Relaxed surfaces of ReSbO6 (R-3)

Miller indices refer to the conventional cell with roughly a = 5.0 Å, c = 13.2 Å. A slab's termination, or an adsorbate's site, needn't be the most stable one. Unless it was free, the lattice is the bulk crystal's, which may come from another functional.

A (01-12) slab (12 O, 2 Re and 2 Sb atoms), relaxed in r2SCAN with the first 9 atoms held:
16
Lattice="5.0601 0 0 0 5.2743 0 0 0 21.7071" pbc="T T F"
O 0.482 0.419 5.8
O 3.92 1.93 7.189
O 3.6 4.559 7.2
Re 5.06 0.452 7.414
O 1.392 1.581 7.994
O 1.03 4.23 7.967
Sb 2.617 3.104 8.078
O 4.427 0.52 9.363
O 3.163 3.166 9.844
Sb 4.975 0.584 11.128
O 1.14 2.104 11.215
O 1.501 4.731 11.239
Re 2.533 3.236 11.793
O 3.673 1.757 12.018
O 3.992 4.402 12.008
O 2.05 3.269 13.407

A (01-12) slab with H added as an adsorbate (1 H, 12 O, 2 Re and 2 Sb atoms, net moment 1 μB), relaxed in HSE06+D4 with the first 9 atoms held:
17
Lattice="5.0601 0 0 0 5.2743 0 0 0 21.7071" pbc="T T F"
O 0.482 0.419 5.8
O 3.92 1.93 7.189
O 3.6 4.559 7.2
Re 5.06 0.452 7.414
O 1.392 1.581 7.994
O 1.03 4.23 7.967
Sb 2.617 3.104 8.078
O 4.427 0.52 9.363
O 3.163 3.166 9.844
Sb 0.008 0.645 11.091
O 0.996 2.304 11.223
O 1.73 5.062 11.324
H 2.791 0.891 11.827
Re 2.544 3.381 11.75
O 3.512 1.576 11.948
O 4.192 4.361 11.894
O 2.2 3.352 13.377
